Relaxed surfaces of W8Mo (I4/mmm)

Miller indices refer to the conventional cell with roughly a = 9.6 Å, c = 3.2 Å. A slab's termination, or an adsorbate's site, needn't be the most stable one. Unless it was free, the lattice is the bulk crystal's, which may come from another functional.

A (110) slab (2 Mo and 16 W atoms), relaxed in RPBE with the first 9 atoms held:
18
Lattice="3.1947 0 0 1.5973 6.7779 0 0 0 26.0378" pbc="T T F"
Mo 1.597 0 6.196
W 3.195 2.27 6.209
W 1.597 4.508 6.209
W 0 0 8.363
W 1.597 2.257 8.376
W 3.195 4.521 8.376
W 1.597 0 10.64
W 3.195 2.259 10.639
W 1.597 4.519 10.639
Mo 0 0 12.896
W 1.597 2.259 12.896
W 3.195 4.519 12.896
W 1.597 0 15.158
W 3.195 2.259 15.161
W 1.597 4.519 15.161
W 0 0 17.327
W 1.597 2.262 17.338
W 3.195 4.516 17.338

A (110) slab with CO added as an adsorbate (1 C, 4 Mo, 1 O and 32 W atoms), relaxed in RPBE with the first 18 atoms held:
38
Lattice="6.3893 0 0 1.5973 6.7779 0 0 0 26.0378" pbc="T T F"
W 0 0 6.209
W 3.195 0 6.209
W 1.597 2.262 6.199
W 4.792 2.262 6.199
W 3.195 4.516 6.199
W 6.389 4.516 6.199
W 1.597 0 8.378
W 4.792 0 8.378
W 3.195 2.259 8.375
W 6.389 2.259 8.375
W 1.597 4.519 8.375
W 4.792 4.519 8.375
Mo 0 0 10.64
Mo 3.195 0 10.64
W 1.597 2.258 10.64
W 4.792 2.258 10.64
W 3.195 4.52 10.64
W 6.389 4.52 10.64
W 4.793 0.001 12.89
W 3.195 2.256 12.892
W 6.389 2.252 12.895
W 1.598 4.523 12.893
W 4.791 4.524 12.895
W 3.194 6.777 12.897
W 6.391 4.528 15.142
W 3.195 0.019 15.188
W 1.587 2.263 15.154
W 4.802 2.26 15.152
W 3.193 4.508 15.161
W 1.597 6.772 15.184
W 6.387 2.299 17.309
W 1.595 4.508 17.339
W 4.794 4.518 17.317
Mo 3.183 6.759 17.347
Mo 6.4 6.753 17.35
W 3.195 2.279 17.441
C 3.191 1.211 19.173
O 3.185 0.716 20.247

A (110) slab with CO added as an adsorbate (1 C, 4 Mo, 1 O and 32 W atoms), relaxed in RPBE with the first 18 atoms held:
38
Lattice="6.3893 0 0 1.5973 6.7779 0 0 0 26.0378" pbc="T T F"
Mo 1.597 0 6.196
Mo 4.792 0 6.196
W 3.195 2.27 6.209
W 6.389 2.27 6.209
W 1.597 4.508 6.209
W 4.792 4.508 6.209
W 0 0 8.363
W 3.195 0 8.363
W 1.597 2.257 8.376
W 4.792 2.257 8.376
W 3.195 4.521 8.376
W 6.389 4.521 8.376
W 1.597 0 10.64
W 4.792 0 10.64
W 3.195 2.259 10.639
W 6.389 2.259 10.639
W 1.597 4.519 10.639
W 4.792 4.519 10.639
W 1.597 2.258 12.891
W 4.792 2.261 12.893
W 3.195 4.522 12.897
W 6.39 4.52 12.894
Mo 1.597 6.775 12.896
Mo 4.792 6.776 12.894
W 3.21 2.256 15.148
W 6.374 2.257 15.148
W 6.388 6.774 15.15
W 1.598 0.018 15.166
W 1.597 4.504 15.172
W 4.792 4.528 15.166
W 4.791 2.249 17.316
W 3.206 4.538 17.34
W 6.379 4.542 17.346
W 1.595 6.764 17.337
W 4.79 6.775 17.348
W 1.594 2.262 17.445
C 1.567 2.746 19.431
O 1.553 2.984 20.574

A (110) slab with CO added as an adsorbate (1 C, 4 Mo, 1 O and 32 W atoms), relaxed in RPBE with the first 18 atoms held:
38
Lattice="6.3893 0 0 1.5973 6.7779 0 0 0 26.0378" pbc="T T F"
W 0 0 6.209
W 3.195 0 6.209
W 1.597 2.262 6.199
W 4.792 2.262 6.199
W 3.195 4.516 6.199
W 6.389 4.516 6.199
W 1.597 0 8.378
W 4.792 0 8.378
W 3.195 2.259 8.375
W 6.389 2.259 8.375
W 1.597 4.519 8.375
W 4.792 4.519 8.375
Mo 0 0 10.64
Mo 3.195 0 10.64
W 1.597 2.258 10.64
W 4.792 2.258 10.64
W 3.195 4.52 10.64
W 6.389 4.52 10.64
W 1.6 0.002 12.898
W 3.198 2.255 12.891
W 6.389 2.258 12.891
W 1.601 4.519 12.897
W 4.793 4.527 12.891
W 6.392 6.772 12.89
W 4.786 2.259 15.108
W 3.197 0.014 15.183
W 6.388 0.011 15.183
W 1.603 2.256 15.156
W 3.201 4.514 15.162
W 6.387 4.511 15.16
W 4.799 4.511 17.323
W 1.591 4.561 17.331
Mo 6.393 6.769 17.336
W 3.235 2.289 17.406
W 6.457 2.261 17.404
Mo 3.182 6.71 17.362
C 1.486 2.155 18.808
O 2.524 2.054 19.531

A (301) slab (4 Mo and 32 W atoms), relaxed in RPBE:
36
Lattice="8.3008 0 0 2.7664 7.8263 0 0 0 21.519" pbc="T T F"
W 0.005 0.003 7.445
Mo 3.689 2.609 7.425
W 6.463 2.603 7.446
W 4.608 5.226 7.446
W 7.373 5.214 7.442
W 10.139 5.221 7.446
W 8.302 7.819 7.446
W 9.22 2.613 7.452
W 5.537 7.822 7.452
Mo 1.847 1.306 9.625
W 4.612 1.303 9.618
W 7.38 1.302 9.627
W 2.765 3.914 9.618
W 5.531 3.912 9.622
W 8.3 3.913 9.63
W 3.687 6.524 9.627
W 6.456 6.522 9.63
W 9.222 6.521 9.629
W 2.766 0.003 11.892
W 5.533 0.001 11.901
W 0.924 2.607 11.892
W 3.689 2.609 11.89
W 6.456 2.609 11.889
W 1.845 5.217 11.901
W 4.611 5.217 11.889
W 7.38 5.219 11.897
Mo 11.065 7.825 11.894
W 1.839 1.301 14.074
W 4.61 1.311 14.073
W 7.375 1.308 14.067
W 2.773 3.909 14.073
W 5.539 3.917 14.077
W 8.303 3.904 14.073
W 3.691 6.517 14.067
W 6.448 6.528 14.073
Mo 9.223 6.522 14.094

A (301) slab with CO added as an adsorbate (1 C, 4 Mo, 1 O and 32 W atoms), relaxed in RPBE with the first 18 atoms held:
38
Lattice="8.3008 0 0 2.7664 7.8263 0 0 0 21.519" pbc="T T F"
W 0.005 0.003 6.195
Mo 3.689 2.609 6.175
W 6.463 2.603 6.196
W 9.22 2.613 6.202
W 4.608 5.226 6.196
W 7.373 5.214 6.192
W 10.139 5.221 6.196
W 5.537 7.822 6.202
W 8.302 7.819 6.196
Mo 1.847 1.306 8.375
W 4.612 1.303 8.368
W 7.38 1.302 8.377
W 2.765 3.914 8.368
W 5.531 3.912 8.372
W 8.3 3.913 8.38
W 3.687 6.524 8.377
W 6.456 6.522 8.38
W 9.222 6.521 8.379
W 5.526 0.011 10.638
W 3.705 2.586 10.612
W 6.463 2.614 10.642
W 10.144 5.218 10.643
W 5.524 7.823 10.644
W 0.934 2.608 10.652
W 4.605 5.209 10.65
W 7.388 5.227 10.656
Mo 11.053 7.819 10.655
W 1.823 1.302 12.829
W 4.59 1.339 12.8
W 7.379 1.317 12.817
W 5.543 3.931 12.832
W 8.276 3.876 12.838
W 3.727 6.534 12.834
W 6.44 6.527 12.821
W 2.743 3.95 12.903
Mo 9.205 6.54 12.902
C 1.939 5.113 14.336
O 9.707 5.886 15.148

A (301) slab with CO added as an adsorbate (1 C, 4 Mo, 1 O and 32 W atoms), relaxed in RPBE with the first 18 atoms held:
38
Lattice="8.3008 0 0 2.7664 7.8263 0 0 0 21.519" pbc="T T F"
W 0.005 0.003 6.195
Mo 3.689 2.609 6.175
W 6.463 2.603 6.196
W 9.22 2.613 6.202
W 4.608 5.226 6.196
W 7.373 5.214 6.192
W 10.139 5.221 6.196
W 5.537 7.822 6.202
W 8.302 7.819 6.196
Mo 1.847 1.306 8.375
W 4.612 1.303 8.368
W 7.38 1.302 8.377
W 2.765 3.914 8.368
W 5.531 3.912 8.372
W 8.3 3.913 8.38
W 3.687 6.524 8.377
W 6.456 6.522 8.38
W 9.222 6.521 8.379
W 3.681 2.605 10.641
W 6.446 2.621 10.625
W 4.624 5.198 10.613
W 7.386 5.225 10.646
W 5.529 7.819 10.649
Mo 11.064 7.825 10.639
W 5.548 0.013 10.663
W 9.208 2.598 10.653
W 1.856 5.217 10.659
W 1.879 1.306 12.831
W 4.601 1.313 12.816
W 2.756 3.906 12.824
W 5.519 3.945 12.802
W 8.303 3.915 12.815
W 6.462 6.542 12.823
W 7.358 1.342 12.92
Mo 9.196 6.483 12.853
W 3.67 6.554 12.905
C 2.817 7.715 14.293
O 7.729 0.708 15.038

A (301) slab with CO added as an adsorbate (1 C, 4 Mo, 1 O and 32 W atoms), relaxed in RPBE with the first 18 atoms held:
38
Lattice="8.3008 0 0 2.7664 7.8263 0 0 0 21.519" pbc="T T F"
W 0.005 0.003 6.195
Mo 3.689 2.609 6.175
W 6.463 2.603 6.196
W 9.22 2.613 6.202
W 4.608 5.226 6.196
W 7.373 5.214 6.192
W 10.139 5.221 6.196
W 5.537 7.822 6.202
W 8.302 7.819 6.196
Mo 1.847 1.306 8.375
W 4.612 1.303 8.368
W 7.38 1.302 8.377
W 2.765 3.914 8.368
W 5.531 3.912 8.372
W 8.3 3.913 8.38
W 3.687 6.524 8.377
W 6.456 6.522 8.38
W 9.222 6.521 8.379
Mo 8.291 0.016 10.634
W 0.926 2.61 10.638
W 3.687 2.606 10.645
W 6.454 2.607 10.645
W 4.625 5.205 10.629
W 7.382 5.218 10.641
W 1.854 5.224 10.662
W 5.521 7.822 10.654
W 8.293 7.825 10.657
W 1.843 1.302 12.836
W 4.604 1.31 12.824
W 7.388 1.312 12.809
W 2.762 3.892 12.822
W 5.546 3.926 12.818
W 8.303 3.905 12.815
W 6.446 6.532 12.834
Mo 9.193 6.522 12.836
W 3.701 6.524 12.926
C 3.069 6.017 14.793
O 2.768 5.78 15.904
